Relaxed point defects in SrGe2 (P-3m1)

Each is one defect in a periodic cell, named by the atoms that it adds and removes. Nearby atoms may have rearranged, and its site needn't be the most stable one. Unless it was free, the lattice is the bulk crystal's, which may come from another functional.

As in place of one Ge atom (AsGe35Sr18), relaxed in r2SCAN:
54
Lattice="12.3726 0 0 -6.1863 10.715 0 24.7451 14.2866 10.3319" pbc="T T T"
Sr 2.067 3.575 0.024
Sr 10.314 3.574 0.025
Sr 6.191 10.717 0.025
Ge 6.191 5.955 2.074
Ge 10.309 5.978 2.079
Ge 14.446 5.977 2.079
Ge 4.113 9.51 2.079
Ge 8.269 9.51 2.079
Ge 12.377 9.527 2.09
Ge 2.044 13.093 2.079
Ge 10.338 13.093 2.078
As 6.191 13.099 2.212
Ge 8.251 4.766 3.063
Ge 16.503 4.766 3.063
Ge 12.377 4.853 3.065
Ge 6.191 8.334 3.063
Ge 10.324 8.341 3.084
Ge 14.43 8.341 3.084
Ge 4.053 11.864 3.066
Ge 8.329 11.864 3.065
Ge 12.377 11.898 3.084
Sr 18.564 10.722 5.14
Sr 8.249 14.287 5.141
Sr 16.505 14.287 5.14
Sr 16.503 7.145 5.16
Sr 20.624 7.145 5.16
Sr 14.423 10.708 5.216
Sr 22.704 10.708 5.216
Sr 12.377 14.291 5.16
Sr 18.563 17.879 5.216
Ge 18.563 13.099 7.23
Ge 22.684 13.112 7.257
Ge 26.815 13.112 7.257
Ge 16.491 16.66 7.257
Ge 20.636 16.661 7.257
Ge 24.75 16.67 7.262
Ge 14.426 20.238 7.257
Ge 18.564 20.242 7.301
Ge 22.701 20.238 7.257
Ge 20.619 11.912 8.228
Ge 24.75 11.929 8.243
Ge 28.881 11.912 8.229
Ge 18.563 15.472 8.229
Ge 16.483 19.041 8.242
Ge 20.644 19.041 8.242
Ge 22.694 15.483 8.257
Ge 26.805 15.483 8.257
Ge 24.75 19.044 8.257
Sr 28.877 14.287 10.329
Sr 32.995 14.287 10.329
Sr 30.936 17.863 10.31
Sr 20.624 21.431 10.311
Sr 24.75 21.436 10.329
Sr 28.876 21.432 10.31
